Relaxed structures from a DFT study of CH3N(CH3)CH2CN(CH3)CH3 adsorbed on Co(0001)

They can include metastable forms and reference structures, such as a clean host or a free molecule. Learned potentials proposed many of the starting structures, and made any amorphous part.

A slab (C6Co64H14N2, net moment 102.8 μB), relaxed in rev-vdW-DF2 with the first 32 atoms held:
86
Lattice="9.913 0 0 -4.9565 8.5849 0 0 0 22.5" pbc="T T F"
Co 0 1.431 6
Co 2.478 1.431 6
Co 4.957 1.431 6
Co 7.435 1.431 6
Co -1.239 3.577 6
Co 1.239 3.577 6
Co 3.717 3.577 6
Co 6.196 3.577 6
Co -2.478 5.723 6
Co 0 5.723 6
Co 2.478 5.723 6
Co 4.957 5.723 6
Co -3.717 7.87 6
Co -1.239 7.87 6
Co 1.239 7.87 6
Co 3.717 7.87 6
Co 1.239 0.715 8.001
Co 3.717 0.715 8.001
Co 6.196 0.715 8.001
Co 8.674 0.715 8.001
Co 0 2.862 8.001
Co 2.478 2.862 8.001
Co 4.957 2.862 8.001
Co 7.435 2.862 8.001
Co -1.239 5.008 8.001
Co 1.239 5.008 8.001
Co 3.717 5.008 8.001
Co 6.196 5.008 8.001
Co -2.478 7.154 8.001
Co 0 7.154 8.001
Co 2.478 7.154 8.001
Co 4.957 7.154 8.001
Co 0.006 1.427 10.042
Co 2.478 1.424 10.031
Co 4.963 1.423 10.023
Co 7.441 1.424 10.028
Co -1.231 3.575 10.021
Co 1.24 3.571 10.03
Co 3.719 3.571 10.027
Co 6.201 3.591 10.05
Co 2.485 5.724 10.021
Co -3.703 7.866 10.028
Co 1.233 7.86 10.044
Co 3.722 7.87 10.03
Co -2.494 5.709 10.085
Co -0.002 5.734 10.052
Co 4.976 5.714 10.05
Co -1.234 7.846 10.065
Co 7.456 2.86 11.95
Co 4.962 7.17 11.95
Co 1.249 0.705 11.978
Co 3.708 0.732 11.953
Co 6.212 0.731 11.96
Co 8.681 0.722 11.984
Co 4.944 2.843 11.952
Co -0.001 2.87 11.979
Co 2.473 2.856 11.976
Co -1.222 5.035 12.026
Co 1.257 4.985 11.952
Co 3.696 4.998 11.95
Co 2.501 7.151 11.96
Co 6.142 4.972 12.133
Co -2.466 7.131 12.062
Co 0.04 7.172 12.075
C -1.595 6.229 13.549
N -0.408 6.956 14.073
H 3.495 0.199 14.279
N 6.214 5.09 14.316
H 0.71 5.178 14.367
H 5.671 7.138 14.403
H 6.441 3.007 14.62
C -2.283 5.402 14.634
H 4.309 5.987 14.552
H 4.766 3.613 14.742
H -1.755 4.441 14.766
C 5.354 6.176 14.837
C -0.734 8.177 14.84
C 0.527 6.137 14.878
H 5.143 0.175 14.993
C 5.816 3.833 14.987
H 1.48 6.678 14.972
H -2.244 5.923 15.618
H -1.17 7.918 15.825
H 0.118 5.944 15.888
H 5.435 6.229 15.942
H 5.926 3.926 16.086

A slab (C6Co64H14N2, net moment 102.7 μB), relaxed in rev-vdW-DF2 with the first 32 atoms held:
86
Lattice="9.913 0 0 -4.9565 8.5849 0 0 0 22.5" pbc="T T F"
Co 0 1.431 6
Co 2.478 1.431 6
Co 4.957 1.431 6
Co 7.435 1.431 6
Co -1.239 3.577 6
Co 1.239 3.577 6
Co 3.717 3.577 6
Co 6.196 3.577 6
Co -2.478 5.723 6
Co 0 5.723 6
Co 2.478 5.723 6
Co 4.957 5.723 6
Co -3.717 7.87 6
Co -1.239 7.87 6
Co 1.239 7.87 6
Co 3.717 7.87 6
Co 1.239 0.715 8.001
Co 3.717 0.715 8.001
Co 6.196 0.715 8.001
Co 8.674 0.715 8.001
Co 0 2.862 8.001
Co 2.478 2.862 8.001
Co 4.957 2.862 8.001
Co 7.435 2.862 8.001
Co -1.239 5.008 8.001
Co 1.239 5.008 8.001
Co 3.717 5.008 8.001
Co 6.196 5.008 8.001
Co -2.478 7.154 8.001
Co 0 7.154 8.001
Co 2.478 7.154 8.001
Co 4.957 7.154 8.001
Co 0.022 1.436 9.992
Co 2.495 1.424 10.033
Co 4.974 1.421 10.047
Co 7.428 1.441 10.05
Co 1.25 3.579 10.03
Co 3.727 3.571 10.031
Co -2.474 5.72 10.039
Co 0.002 5.717 10.031
Co 2.482 5.708 10.024
Co -1.239 7.867 10.032
Co 1.24 7.878 10.029
Co 3.738 7.861 10.039
Co -1.252 3.563 10.054
Co 6.21 3.569 10.054
Co 4.964 5.739 10.064
Co -3.734 7.851 10.061
Co 1.246 0.725 11.947
Co 8.693 0.753 11.925
Co 0.027 2.869 11.943
Co 2.45 7.11 11.914
Co 3.749 0.707 11.978
Co 2.484 2.85 11.981
Co 4.945 2.851 11.961
Co -1.24 5.016 11.977
Co 1.23 5 11.976
Co 3.716 4.979 11.965
Co 6.197 5.019 11.977
Co -2.482 7.156 11.976
Co -0.016 7.15 11.973
Co 6.261 0.65 12.078
Co 7.418 2.888 12.122
Co 4.897 7.175 12.157
C 7.667 0.791 13.514
N 7.489 2.152 14.097
H -0.359 2.605 14.296
N 4.354 7.533 14.32
H 0.589 0.698 14.412
H 5.404 1.89 14.369
H 2.262 7.437 14.352
C 3.021 8.229 14.49
H 3.494 5.611 14.587
H -3.527 7.773 14.833
C 6.267 2.284 14.925
C -1.287 2.674 14.884
H 5.245 5.719 14.924
C -4.473 8.322 14.934
C 4.282 6.237 15.032
H -1.474 3.734 15.111
H 6.102 3.347 15.152
H 2.946 8.558 15.55
H -1.166 2.116 15.832
H 6.376 1.723 15.874
H -4.685 8.504 16.008
H 4.066 6.393 16.109
